Relaxed structures from a DFT study of B at the Σ9 (221)[1-10] symmetric tilt grain boundary in bcc Mo

They can include metastable forms and reference structures, such as a clean host or a free molecule. Learned potentials proposed many of the starting structures, and made any amorphous part.

A periodic cell (144 Mo atoms), relaxed in r2SCAN with the first 21 atoms held:
144
Lattice="6.6838 6.6838 0 -6.6838 6.6838 0 0 0 25.7116" pbc="T T T"
Mo -2.228 5.874 0.525
Mo 2.228 5.874 0.525
Mo 0 12.558 0.525
Mo 0 4.36 0.55
Mo -2.228 11.044 0.55
Mo 2.228 11.044 0.55
Mo -2.228 2.847 0.97
Mo 2.228 2.847 0.97
Mo 0 9.531 0.97
Mo 0 1.44 1.784
Mo -2.228 8.124 1.784
Mo 2.228 8.124 1.784
Mo -2.228 5.255 23.908
Mo 2.228 5.255 23.908
Mo 0 11.939 23.908
Mo -4.456 6.87 24.622
Mo 0 6.87 24.622
Mo 4.456 6.87 24.622
Mo 0 1.664 24.924
Mo -2.228 8.348 24.924
Mo 2.228 8.348 24.924
Mo -4.456 6.618 2.279
Mo 0 6.619 2.279
Mo 4.456 6.618 2.28
Mo -2.227 5.057 2.84
Mo 2.227 5.056 2.84
Mo 0 11.739 2.84
Mo 0.001 3.608 3.248
Mo -2.227 10.292 3.249
Mo 2.228 10.292 3.249
Mo -4.455 8.813 3.806
Mo 0 8.813 3.805
Mo 4.455 8.813 3.806
Mo 0 0.663 4.367
Mo -2.23 7.347 4.366
Mo 2.228 7.347 4.367
Mo -4.455 5.844 4.877
Mo 0 5.846 4.879
Mo 4.456 5.844 4.877
Mo -2.229 4.354 5.39
Mo 2.229 4.353 5.39
Mo 0 11.041 5.391
Mo 0 2.873 5.919
Mo -2.227 9.557 5.921
Mo 2.227 9.557 5.921
Mo -4.458 8.076 6.444
Mo -0.001 8.078 6.441
Mo 4.458 8.075 6.444
Mo -2.229 6.587 6.973
Mo 2.23 6.587 6.973
Mo 0 13.268 6.973
Mo -4.45 5.103 7.5
Mo 0.002 5.103 7.498
Mo 4.453 5.102 7.499
Mo -2.224 3.614 8.018
Mo 2.224 3.614 8.018
Mo 0 10.299 8.019
Mo 0.001 2.139 8.546
Mo -2.228 8.821 8.54
Mo 2.229 8.822 8.54
Mo -4.461 7.328 9.076
Mo 0.001 7.326 9.064
Mo 4.463 7.328 9.076
Mo -2.227 5.847 9.589
Mo 2.229 5.848 9.589
Mo 0.001 12.519 9.585
Mo 0.001 4.372 10.139
Mo -2.233 11.052 10.155
Mo 2.233 11.052 10.155
Mo 0 9.57 10.65
Mo -2.228 2.891 10.666
Mo 2.228 2.891 10.666
Mo 0.001 1.449 11.071
Mo -2.239 8.149 11.065
Mo 2.243 8.148 11.065
Mo -4.462 6.536 11.73
Mo 4.464 6.536 11.729
Mo 0.001 6.585 11.707
Mo -2.225 5.06 12.101
Mo 2.226 5.059 12.1
Mo 0.001 11.729 12.068
Mo -0.001 3.746 13.005
Mo 0 0.76 13.407
Mo -2.238 2.272 13.398
Mo 2.238 2.275 13.399
Mo -2.222 7.439 13.388
Mo 2.223 7.435 13.388
Mo 0.001 8.98 13.406
Mo -2.229 10.474 13.817
Mo 2.23 10.475 13.819
Mo 0.001 11.859 14.65
Mo -2.226 5.173 14.678
Mo 2.228 5.172 14.679
Mo -4.449 6.7 15.123
Mo 0.001 6.683 15.111
Mo 4.451 6.7 15.124
Mo 0 1.599 15.703
Mo -2.215 8.268 15.7
Mo 2.216 8.268 15.7
Mo -2.224 3.028 16.114
Mo 2.226 3.028 16.114
Mo 0.001 9.716 16.115
Mo 0.001 4.513 16.643
Mo -4.459 4.516 16.66
Mo 4.46 4.516 16.66
Mo -2.229 5.989 17.222
Mo 2.229 5.99 17.223
Mo 0 12.684 17.213
Mo -4.451 7.492 17.73
Mo 0 7.493 17.73
Mo 4.452 7.492 17.731
Mo -2.229 8.99 18.247
Mo 2.229 8.99 18.247
Mo 0 2.303 18.253
Mo -2.23 3.79 18.775
Mo 2.231 3.79 18.774
Mo 0.001 10.472 18.779
Mo -4.461 5.278 19.295
Mo -0.001 5.277 19.294
Mo 4.46 5.278 19.296
Mo 0 0.089 19.832
Mo -2.228 6.77 19.832
Mo 2.228 6.77 19.832
Mo -4.453 8.257 20.355
Mo 0.001 8.257 20.353
Mo 4.455 8.257 20.355
Mo 0 3.07 20.868
Mo -2.23 9.754 20.871
Mo 2.23 9.754 20.871
Mo -2.227 4.55 21.387
Mo 2.226 4.55 21.387
Mo 0 11.231 21.39
Mo -4.456 6.051 21.935
Mo 0 6.051 21.936
Mo 4.456 6.052 21.936
Mo 0 0.848 22.444
Mo -2.227 7.532 22.445
Mo 2.227 7.532 22.445
Mo -2.227 2.331 23.012
Mo 2.226 2.33 23.012
Mo -0.001 9.015 23.009
Mo -0.001 3.82 23.493
Mo -2.23 10.504 23.494
Mo 2.228 10.504 23.494

A periodic cell (1 B and 144 Mo atoms), relaxed in r2SCAN with the first 21 atoms held:
145
Lattice="6.6838 6.6838 0 -6.6838 6.6838 0 0 0 25.7116" pbc="T T T"
Mo -2.228 5.874 0.525
Mo 2.228 5.874 0.525
Mo 0 12.558 0.525
Mo 0 4.36 0.55
Mo -2.228 11.044 0.55
Mo 2.228 11.044 0.55
Mo -2.228 2.847 0.97
Mo 2.228 2.847 0.97
Mo 0 9.531 0.97
Mo 0 1.44 1.784
Mo -2.228 8.124 1.784
Mo 2.228 8.124 1.784
Mo -2.228 5.255 23.908
Mo 2.228 5.255 23.908
Mo 0 11.939 23.908
Mo -4.456 6.87 24.622
Mo 0 6.87 24.622
Mo 4.456 6.87 24.622
Mo 0 1.664 24.924
Mo -2.228 8.348 24.924
Mo 2.228 8.348 24.924
Mo -4.456 6.618 2.269
Mo 0 6.622 2.269
Mo 4.455 6.621 2.268
Mo -2.226 5.057 2.832
Mo 2.228 5.059 2.835
Mo -0.002 11.741 2.832
Mo 0 3.613 3.241
Mo -2.229 10.297 3.241
Mo 2.228 10.294 3.238
Mo -4.456 8.821 3.791
Mo 0 8.818 3.796
Mo 4.456 8.818 3.796
Mo -0.004 0.668 4.35
Mo -2.226 7.352 4.35
Mo 2.227 7.351 4.357
Mo -4.456 5.851 4.855
Mo 0.003 5.851 4.865
Mo 4.452 5.851 4.865
Mo -2.226 4.36 5.377
Mo 2.227 4.365 5.378
Mo -0.003 11.044 5.377
Mo 0 2.883 5.905
Mo -2.228 9.566 5.905
Mo 2.227 9.559 5.905
Mo -4.457 8.089 6.405
Mo 0.001 8.081 6.427
Mo 4.452 8.082 6.428
Mo -2.217 6.592 6.948
Mo -0.012 13.276 6.948
Mo 2.227 6.6 6.968
Mo -4.456 5.105 7.467
Mo 0.007 5.116 7.486
Mo 4.449 5.116 7.487
Mo -2.222 3.617 7.993
Mo 2.227 3.646 8.003
Mo -0.008 10.3 7.993
Mo -0.008 2.159 8.514
Mo -2.222 8.843 8.515
Mo 2.227 8.822 8.523
Mo -4.457 7.381 8.942
Mo -0.005 7.33 9.071
Mo 4.459 7.33 9.073
Mo -2.218 5.856 9.544
Mo -0.012 12.54 9.544
Mo 2.226 5.872 9.597
Mo 2.227 11.05 10.029
Mo -0.027 4.392 10.164
Mo -2.204 11.075 10.165
Mo -2.24 2.89 10.643
Mo 2.225 2.942 10.616
Mo 0.008 9.574 10.643
Mo -0.009 1.488 11.043
Mo -2.219 8.171 11.043
Mo 2.228 8.15 11.066
Mo -4.456 6.708 11.383
Mo -0.053 6.516 11.755
Mo 4.507 6.516 11.755
Mo -2.342 5.04 12.074
Mo 2.227 5.073 12.072
Mo 0.111 11.725 12.073
B -4.457 5.824 13.336
Mo 0.132 0.714 13.373
Mo -2.203 2.256 13.411
Mo 2.227 2.32 13.398
Mo -2.361 7.401 13.374
Mo 2.227 7.421 13.382
Mo -0.028 8.939 13.411
Mo -0.012 3.789 13.802
Mo -2.22 10.476 13.797
Mo 2.227 10.374 14.016
Mo -2.259 5.174 14.676
Mo 2.227 5.18 14.667
Mo 0.032 11.857 14.676
Mo -0.031 6.708 15.119
Mo 4.486 6.709 15.118
Mo -4.456 6.751 15.339
Mo 0.004 1.6 15.693
Mo 2.228 8.245 15.713
Mo -2.234 8.283 15.694
Mo -2.213 3.02 16.139
Mo 2.227 3.051 16.132
Mo -0.017 9.703 16.138
Mo -4.456 4.489 16.737
Mo -0.007 4.527 16.662
Mo 4.462 4.528 16.662
Mo 2.227 5.999 17.228
Mo -2.221 5.997 17.262
Mo -0.01 12.68 17.261
Mo -0.008 7.495 17.741
Mo 4.462 7.495 17.741
Mo -4.457 7.517 17.805
Mo 0.001 2.317 18.268
Mo -2.232 9.001 18.268
Mo 2.226 8.981 18.27
Mo -2.223 3.792 18.796
Mo 2.228 3.808 18.786
Mo -0.007 10.476 18.795
Mo -4.457 5.281 19.331
Mo 0.003 5.284 19.313
Mo 4.449 5.283 19.313
Mo 2.227 6.78 19.844
Mo -0.008 0.093 19.854
Mo -2.223 6.777 19.854
Mo -4.456 8.265 20.379
Mo 0 8.26 20.368
Mo 4.456 8.26 20.368
Mo 0.001 3.077 20.884
Mo -2.23 9.761 20.883
Mo 2.227 9.758 20.886
Mo -2.227 4.552 21.403
Mo 2.227 4.555 21.402
Mo -0.003 11.236 21.404
Mo -4.457 6.056 21.95
Mo 0.001 6.057 21.946
Mo 4.452 6.056 21.946
Mo -0.003 0.853 22.458
Mo -2.227 7.537 22.458
Mo 2.227 7.537 22.455
Mo -2.229 2.337 23.021
Mo 2.227 2.338 23.022
Mo -0.002 9.02 23.021
Mo -0.001 3.822 23.504
Mo -2.229 10.506 23.503
Mo 2.227 10.505 23.504

A periodic cell (1 B and 144 Mo atoms), relaxed in r2SCAN with the first 21 atoms held:
145
Lattice="6.6838 6.6838 0 -6.6838 6.6838 0 0 0 25.7116" pbc="T T T"
Mo -2.228 5.874 0.525
Mo 2.228 5.874 0.525
Mo 0 12.558 0.525
Mo 0 4.36 0.55
Mo -2.228 11.044 0.55
Mo 2.228 11.044 0.55
Mo -2.228 2.847 0.97
Mo 2.228 2.847 0.97
Mo 0 9.531 0.97
Mo 0 1.44 1.784
Mo -2.228 8.124 1.784
Mo 2.228 8.124 1.784
Mo -2.228 5.255 23.908
Mo 2.228 5.255 23.908
Mo 0 11.939 23.908
Mo -4.456 6.87 24.622
Mo 0 6.87 24.622
Mo 4.456 6.87 24.622
Mo 0 1.664 24.924
Mo -2.228 8.348 24.924
Mo 2.228 8.348 24.924
Mo -4.456 6.6 2.27
Mo 0.002 6.599 2.27
Mo 4.457 6.6 2.272
Mo -2.228 5.03 2.832
Mo 2.228 5.03 2.83
Mo 0.001 11.714 2.83
Mo -0.002 3.583 3.247
Mo -2.228 10.267 3.244
Mo 2.231 10.267 3.247
Mo -4.458 8.779 3.797
Mo 0.004 8.779 3.797
Mo 4.457 8.781 3.797
Mo -0.001 0.623 4.36
Mo -2.228 7.306 4.357
Mo 2.23 7.307 4.359
Mo -4.457 5.798 4.867
Mo 0.002 5.799 4.867
Mo 4.457 5.804 4.866
Mo -2.228 4.307 5.383
Mo 2.223 4.304 5.377
Mo 0.005 10.987 5.377
Mo -0.005 2.818 5.912
Mo -2.228 9.501 5.899
Mo 2.234 9.502 5.912
Mo -4.462 8.012 6.427
Mo 0.006 8.012 6.427
Mo 4.456 8.021 6.433
Mo -2.228 6.507 6.958
Mo 2.232 6.521 6.966
Mo -0.002 13.205 6.967
Mo -4.462 5.033 7.493
Mo 0.009 5.032 7.494
Mo 4.458 5.041 7.462
Mo -2.227 3.542 8.023
Mo 2.224 3.538 7.994
Mo 0.005 10.222 7.995
Mo 0.006 2.063 8.528
Mo -2.227 8.732 8.455
Mo 2.224 8.747 8.528
Mo -4.467 7.225 9.065
Mo 0.013 7.226 9.065
Mo 4.456 7.249 9.067
Mo -2.227 5.731 9.563
Mo 2.236 5.77 9.591
Mo -0.006 12.454 9.591
Mo -2.226 10.957 10.033
Mo 0.025 4.286 10.188
Mo 2.206 10.97 10.187
Mo -2.228 2.803 10.621
Mo 2.254 2.777 10.601
Mo -0.026 9.461 10.601
Mo -2.228 7.945 10.933
Mo 0.014 1.386 11.037
Mo 2.217 8.072 11.038
Mo -4.472 6.401 11.846
Mo 0.02 6.404 11.842
Mo 4.458 6.489 11.771
Mo 2.342 4.921 12.083
Mo -2.225 4.984 12.076
B -2.227 9.918 12.085
Mo -0.111 11.603 12.083
Mo -2.225 7.683 13.346
Mo -0.002 0.836 13.37
Mo -2.227 2.35 13.427
Mo 2.23 2.398 13.417
Mo 2.233 7.518 13.37
Mo 0.001 9.083 13.418
Mo -0.005 3.884 13.843
Mo 2.232 10.566 13.844
Mo -2.228 10.623 14.164
Mo -2.229 5.33 14.61
Mo 2.198 5.318 14.666
Mo 0.028 12.004 14.665
Mo -4.438 6.821 15.136
Mo -0.016 6.822 15.136
Mo 4.456 6.824 15.159
Mo 0.007 1.686 15.688
Mo -2.228 8.354 15.725
Mo 2.221 8.369 15.688
Mo -2.228 3.136 16.106
Mo 0.02 9.815 16.15
Mo 2.209 3.131 16.15
Mo -4.445 4.611 16.673
Mo -0.012 4.612 16.673
Mo 4.455 4.626 16.734
Mo -2.229 6.073 17.228
Mo 2.22 6.086 17.242
Mo 0.006 12.77 17.243
Mo -4.455 7.579 17.748
Mo -0.002 7.579 17.748
Mo 4.456 7.592 17.746
Mo -0.009 2.383 18.261
Mo -2.229 9.065 18.276
Mo 2.234 9.067 18.261
Mo -2.228 3.87 18.787
Mo 2.217 3.862 18.796
Mo 0.01 10.546 18.796
Mo -4.456 5.343 19.309
Mo -0.002 5.343 19.309
Mo 4.455 5.347 19.314
Mo -0.001 0.151 19.846
Mo -2.229 6.832 19.846
Mo 2.228 6.835 19.846
Mo -4.458 8.311 20.368
Mo 0.002 8.312 20.368
Mo 4.456 8.313 20.37
Mo -0.004 3.119 20.882
Mo -2.229 9.804 20.882
Mo 2.231 9.803 20.882
Mo -2.229 4.592 21.396
Mo 2.227 4.592 21.399
Mo 0 11.276 21.399
Mo -4.457 6.087 21.945
Mo -0.001 6.087 21.945
Mo 4.455 6.089 21.945
Mo 0 0.877 22.455
Mo -2.229 7.561 22.455
Mo 2.226 7.561 22.456
Mo -2.228 2.356 23.02
Mo 2.227 2.355 23.018
Mo 0 9.04 23.017
Mo -0.002 3.836 23.501
Mo -2.229 10.518 23.503
Mo 2.227 10.519 23.501

A periodic cell (144 Mo atoms), relaxed in r2SCAN with the first 21 atoms held:
144
Lattice="6.6838 6.6838 0 -6.6838 6.6838 0 0 0 25.7116" pbc="T T T"
Mo -2.228 5.874 0.525
Mo 2.228 5.874 0.525
Mo 0 12.558 0.525
Mo 0 4.36 0.55
Mo -2.228 11.044 0.55
Mo 2.228 11.044 0.55
Mo -2.228 2.847 0.97
Mo 2.228 2.847 0.97
Mo 0 9.531 0.97
Mo 0 1.44 1.784
Mo -2.228 8.124 1.784
Mo 2.228 8.124 1.784
Mo -2.228 5.255 23.908
Mo 2.228 5.255 23.908
Mo 0 11.939 23.908
Mo -4.456 6.87 24.622
Mo 0 6.87 24.622
Mo 4.456 6.87 24.622
Mo 0 1.664 24.924
Mo -2.228 8.348 24.924
Mo 2.228 8.348 24.924
Mo -4.455 6.611 2.278
Mo 0 6.611 2.278
Mo 4.456 6.611 2.278
Mo -2.228 5.046 2.838
Mo 2.228 5.046 2.838
Mo 0 11.73 2.838
Mo 0.001 3.598 3.251
Mo -2.227 10.282 3.251
Mo 2.228 10.282 3.251
Mo -4.455 8.8 3.806
Mo 0.001 8.8 3.806
Mo 4.456 8.8 3.806
Mo -0.001 0.646 4.368
Mo -2.228 7.33 4.368
Mo 2.228 7.33 4.368
Mo -4.456 5.828 4.878
Mo 0 5.828 4.878
Mo 4.456 5.828 4.878
Mo -2.228 4.335 5.391
Mo 2.228 4.335 5.391
Mo 0 11.019 5.391
Mo 0.001 2.852 5.921
Mo -2.227 9.535 5.921
Mo 2.229 9.535 5.921
Mo -4.456 8.053 6.443
Mo 0 8.053 6.443
Mo 4.456 8.053 6.443
Mo -2.227 6.56 6.978
Mo 2.229 6.561 6.978
Mo 0.001 13.244 6.978
Mo -4.455 5.078 7.5
Mo 0.001 5.078 7.5
Mo 4.457 5.078 7.5
Mo -2.227 3.585 8.017
Mo 2.228 3.585 8.017
Mo 0.001 10.269 8.017
Mo 0.001 2.11 8.535
Mo -2.227 8.793 8.535
Mo 2.228 8.793 8.535
Mo -4.455 7.294 9.081
Mo 0.001 7.294 9.081
Mo 4.457 7.294 9.081
Mo -2.228 5.817 9.593
Mo 2.228 5.817 9.593
Mo 0 12.501 9.593
Mo 0.001 4.337 10.157
Mo -2.227 11.021 10.157
Mo 2.229 11.021 10.157
Mo -2.228 2.854 10.642
Mo 2.228 2.854 10.642
Mo 0 9.537 10.642
Mo 0.002 1.427 11.052
Mo -2.226 8.111 11.051
Mo 2.23 8.111 11.051
Mo -4.455 6.494 11.765
Mo 0.001 6.495 11.765
Mo 4.457 6.494 11.765
Mo -2.226 5.02 12.072
Mo 2.229 5.02 12.072
Mo 0.002 11.704 12.072
Mo 0 0.803 13.381
Mo -2.229 2.318 13.405
Mo 2.227 2.318 13.405
Mo -2.228 7.487 13.381
Mo 2.228 7.487 13.381
Mo -0.001 9.002 13.405
Mo -0.002 3.829 13.817
Mo -2.23 10.513 13.816
Mo 2.226 10.513 13.816
Mo -2.23 5.234 14.642
Mo 2.226 5.234 14.643
Mo -0.002 11.917 14.643
Mo -4.457 6.749 15.133
Mo -0.001 6.749 15.133
Mo 4.455 6.749 15.133
Mo -0.002 1.631 15.694
Mo -2.23 8.315 15.694
Mo 2.226 8.315 15.694
Mo -2.229 3.078 16.106
Mo 2.227 3.078 16.106
Mo -0.001 9.762 16.106
Mo -4.457 4.561 16.662
Mo -0.002 4.561 16.662
Mo 4.454 4.561 16.662
Mo -2.23 6.031 17.223
Mo 2.226 6.032 17.223
Mo -0.002 12.715 17.223
Mo -4.457 7.534 17.733
Mo -0.001 7.534 17.733
Mo 4.455 7.534 17.733
Mo -0.002 2.343 18.246
Mo -2.23 9.027 18.247
Mo 2.226 9.027 18.247
Mo -2.229 3.827 18.776
Mo 2.227 3.827 18.776
Mo -0.001 10.511 18.776
Mo -4.458 5.31 19.298
Mo -0.002 5.31 19.298
Mo 4.454 5.31 19.298
Mo -0.001 0.118 19.833
Mo -2.229 6.802 19.833
Mo 2.227 6.802 19.833
Mo -4.456 8.285 20.355
Mo 0 8.285 20.356
Mo 4.455 8.285 20.355
Mo -0.001 3.095 20.872
Mo -2.229 9.779 20.872
Mo 2.227 9.779 20.872
Mo -2.229 4.57 21.39
Mo 2.227 4.571 21.39
Mo -0.001 11.254 21.39
Mo -4.457 6.07 21.937
Mo -0.001 6.07 21.936
Mo 4.455 6.07 21.937
Mo -0.001 0.863 22.448
Mo -2.229 7.547 22.448
Mo 2.227 7.547 22.448
Mo -2.229 2.343 23.012
Mo 2.227 2.343 23.012
Mo -0.001 9.027 23.012
Mo -0.002 3.828 23.495
Mo -2.229 10.512 23.495
Mo 2.226 10.512 23.495

A slab (1 B and 144 Mo atoms), relaxed in r2SCAN with the first 21 atoms held:
145
Lattice="6.6838 6.6838 0 -6.6838 6.6838 0 0 0 37.46" pbc="T T F"
Mo -2.228 5.254 17.166
Mo 2.228 5.254 17.166
Mo 0 11.938 17.166
Mo -4.456 6.879 17.912
Mo 0 6.879 17.912
Mo 4.456 6.879 17.912
Mo 0 1.674 18.195
Mo -2.228 8.359 18.195
Mo 2.228 8.358 18.195
Mo 0 4.345 19.529
Mo -2.228 5.859 19.489
Mo 2.228 5.86 19.489
Mo -2.228 11.029 19.529
Mo 2.228 11.029 19.529
Mo 0 12.543 19.489
Mo -2.228 2.831 19.951
Mo 2.228 2.831 19.951
Mo 0 9.515 19.951
Mo 0 1.417 20.765
Mo -2.228 8.102 20.765
Mo 2.228 8.101 20.765
Mo 0 0.929 6.495
Mo -2.228 7.613 6.495
Mo 2.228 7.613 6.495
Mo -2.228 2.35 6.952
Mo 2.228 2.35 6.952
Mo 0 9.034 6.952
Mo 0 3.865 7.425
Mo -2.228 10.549 7.425
Mo 2.228 10.549 7.425
Mo -2.228 5.331 7.859
Mo 2.228 5.331 7.859
Mo 0 12.015 7.859
Mo -4.456 6.792 8.3
Mo 0 6.792 8.3
Mo 4.456 6.792 8.3
Mo 0 1.588 8.869
Mo -2.228 8.272 8.869
Mo 2.228 8.272 8.869
Mo -2.228 3.066 9.407
Mo 2.228 3.066 9.407
Mo 0 9.75 9.407
Mo -4.456 4.557 9.911
Mo 0 4.557 9.911
Mo 4.456 4.557 9.911
Mo -2.228 6.05 10.451
Mo 2.228 6.05 10.451
Mo 0 12.734 10.451
Mo -4.456 7.539 10.978
Mo 0 7.539 10.978
Mo 4.456 7.539 10.978
Mo 0 2.344 11.539
Mo -2.228 9.028 11.539
Mo 2.228 9.028 11.539
Mo -2.228 3.833 12.051
Mo 2.228 3.833 12.051
Mo 0 10.517 12.051
Mo -4.456 5.326 12.56
Mo 0 5.326 12.56
Mo 4.456 5.326 12.56
Mo 0 0.123 13.099
Mo -2.228 6.807 13.099
Mo 2.228 6.807 13.099
Mo -4.456 8.284 13.628
Mo 0 8.284 13.628
Mo 4.456 8.284 13.628
Mo 0 3.094 14.13
Mo -2.228 9.778 14.13
Mo 2.228 9.778 14.13
Mo -2.228 4.568 14.646
Mo 2.228 4.568 14.646
Mo 0 11.252 14.645
Mo -4.456 6.059 15.197
Mo 0 6.059 15.197
Mo 4.456 6.059 15.197
Mo 0 0.858 15.713
Mo -2.228 7.542 15.712
Mo 2.228 7.542 15.712
Mo -2.228 2.338 16.265
Mo 2.228 2.338 16.265
Mo 0 9.022 16.265
Mo 0 3.827 16.75
Mo -2.228 10.512 16.749
Mo 2.228 10.512 16.749
Mo -4.455 6.593 21.27
Mo 0 6.591 21.266
Mo 4.456 6.593 21.27
Mo -2.228 5.028 21.812
Mo 2.228 5.028 21.812
Mo 0 11.713 21.814
Mo 0 3.575 22.228
Mo -2.225 10.26 22.232
Mo 2.225 10.26 22.232
Mo -4.453 8.78 22.796
Mo 0 8.783 22.788
Mo 4.454 8.78 22.796
Mo 0 0.631 23.35
Mo -2.23 7.317 23.351
Mo 2.23 7.316 23.351
Mo -4.458 5.812 23.849
Mo 0 5.819 23.842
Mo 4.458 5.812 23.849
Mo -2.237 4.325 24.358
Mo 2.237 4.325 24.358
Mo 0 11.015 24.371
Mo 0 2.849 24.889
Mo -2.218 9.533 24.9
Mo 2.219 9.533 24.9
Mo -4.458 8.044 25.419
Mo 4.458 8.044 25.419
Mo 0 8.05 25.42
Mo -2.238 6.555 25.935
Mo 2.238 6.555 25.935
Mo 0 13.237 25.94
Mo 0 5.074 26.432
Mo -4.456 5.062 26.497
Mo 4.456 5.062 26.497
Mo -2.246 3.566 27.001
Mo 2.246 3.566 27.001
Mo 0 10.268 27.038
Mo 0 2.072 27.539
Mo -2.239 8.771 27.569
Mo 2.239 8.771 27.569
Mo 0 7.302 28.032
Mo -4.468 7.27 28.09
Mo 4.469 7.27 28.09
Mo -2.226 5.795 28.592
Mo 2.227 5.795 28.592
Mo 0 12.472 28.601
Mo 0 4.362 28.922
Mo -2.242 10.997 29.205
Mo 2.243 10.996 29.205
Mo 0 9.514 29.622
Mo -2.193 2.854 29.665
Mo 2.193 2.854 29.665
Mo -2.232 8.048 30.054
Mo 2.233 8.048 30.054
Mo 0 1.45 30.153
Mo 0 6.51 30.524
Mo -4.466 6.565 30.531
Mo 4.466 6.565 30.531
B 0 3.614 30.929
Mo -2.049 5.054 30.99
Mo 2.049 5.054 30.99
Mo 0 11.857 30.967

A slab (1 B and 143 Mo atoms), relaxed in r2SCAN with the first 21 atoms held:
144
Lattice="6.6838 6.6838 0 -6.6838 6.6838 0 0 0 37.46" pbc="T T F"
Mo -2.228 5.254 17.166
Mo 2.228 5.254 17.166
Mo 0 11.938 17.166
Mo -4.456 6.879 17.912
Mo 0 6.879 17.912
Mo 4.456 6.879 17.912
Mo 0 1.674 18.195
Mo -2.228 8.359 18.195
Mo 2.228 8.358 18.195
Mo 0 4.345 19.529
Mo -2.228 5.859 19.489
Mo 2.228 5.86 19.489
Mo -2.228 11.029 19.529
Mo 2.228 11.029 19.529
Mo 0 12.543 19.489
Mo -2.228 2.831 19.951
Mo 2.228 2.831 19.951
Mo 0 9.515 19.951
Mo 0 1.417 20.765
Mo -2.228 8.102 20.765
Mo 2.228 8.101 20.765
Mo 0 0.929 6.494
Mo -2.228 7.613 6.494
Mo 2.228 7.612 6.494
Mo -2.228 2.35 6.952
Mo 2.228 2.35 6.952
Mo 0 9.034 6.952
Mo 0 3.864 7.424
Mo -2.228 10.548 7.424
Mo 2.228 10.548 7.424
Mo -2.228 5.33 7.859
Mo 2.228 5.33 7.859
Mo 0 12.014 7.859
Mo -4.456 6.792 8.299
Mo 0 6.792 8.299
Mo 4.456 6.792 8.299
Mo 0 1.588 8.869
Mo -2.228 8.272 8.869
Mo 2.228 8.272 8.869
Mo -2.228 3.066 9.406
Mo 2.228 3.066 9.406
Mo 0 9.749 9.406
Mo -4.456 4.557 9.911
Mo 0 4.556 9.911
Mo 4.456 4.557 9.911
Mo 0 12.733 10.45
Mo -2.228 6.049 10.45
Mo 2.228 6.05 10.45
Mo -4.456 7.539 10.977
Mo 0 7.539 10.977
Mo 4.456 7.539 10.977
Mo 0 2.344 11.538
Mo -2.228 9.028 11.538
Mo 2.228 9.028 11.538
Mo -2.228 3.833 12.051
Mo 2.228 3.833 12.051
Mo 0 10.517 12.051
Mo -4.456 5.326 12.56
Mo 0 5.326 12.56
Mo 4.456 5.326 12.56
Mo 0 0.123 13.099
Mo -2.228 6.807 13.099
Mo 2.228 6.807 13.098
Mo -4.456 8.284 13.627
Mo 0 8.284 13.627
Mo 4.456 8.284 13.627
Mo 0 3.094 14.129
Mo -2.228 9.778 14.129
Mo 2.228 9.778 14.129
Mo -2.228 4.568 14.645
Mo 2.228 4.568 14.645
Mo 0 11.252 14.645
Mo -4.456 6.059 15.197
Mo 0 6.059 15.197
Mo 4.456 6.059 15.197
Mo 0 0.858 15.712
Mo -2.228 7.542 15.711
Mo 2.228 7.542 15.711
Mo -2.228 2.339 16.264
Mo 2.228 2.339 16.264
Mo 0 9.022 16.265
Mo 0 3.828 16.748
Mo -2.227 10.511 16.748
Mo 2.228 10.511 16.748
Mo -4.452 6.591 21.261
Mo 0 6.591 21.269
Mo 4.452 6.591 21.261
Mo -2.227 5.025 21.815
Mo 2.227 5.026 21.815
Mo 0 11.708 21.812
Mo 0 3.577 22.227
Mo -2.227 10.258 22.23
Mo 2.227 10.257 22.23
Mo -4.456 8.778 22.795
Mo 0 8.775 22.796
Mo 4.456 8.778 22.795
Mo 0 0.632 23.335
Mo -2.225 7.311 23.35
Mo 2.226 7.311 23.35
Mo -4.454 5.81 23.846
Mo 4.454 5.811 23.846
Mo 0 5.809 23.851
Mo -2.225 4.323 24.361
Mo 2.225 4.324 24.361
Mo 0 11.003 24.357
Mo 0 2.843 24.908
Mo -2.228 9.528 24.9
Mo 2.228 9.528 24.9
Mo -4.452 8.041 25.409
Mo 0 8.04 25.424
Mo 4.452 8.041 25.409
Mo -2.225 6.549 25.937
Mo 2.225 6.549 25.937
Mo 0 13.233 25.911
Mo -4.444 5.051 26.474
Mo 0 5.056 26.492
Mo 4.444 5.051 26.474
Mo -2.241 3.564 27.04
Mo 2.241 3.564 27.039
Mo 0 10.236 27.021
Mo 0 2.094 27.541
Mo -2.229 8.761 27.567
Mo 2.229 8.761 27.567
Mo -4.455 7.263 28.057
Mo 0 7.265 28.071
Mo 4.455 7.263 28.057
Mo 0 12.516 28.419
Mo -2.232 5.786 28.604
Mo 2.233 5.786 28.604
Mo 0 4.282 29.182
Mo -2.162 10.997 29.2
Mo 2.163 10.997 29.2
Mo -2.228 2.835 29.617
Mo 2.228 2.835 29.616
Mo 0 9.575 29.672
Mo 0 1.309 30.031
Mo -2.242 8.055 30.039
Mo 2.242 8.055 30.039
B 0 11.833 30.433
Mo -4.511 6.5 30.494
Mo 4.511 6.5 30.494
Mo 0 6.563 30.518
Mo -2.219 5.124 30.953
Mo 2.219 5.124 30.953
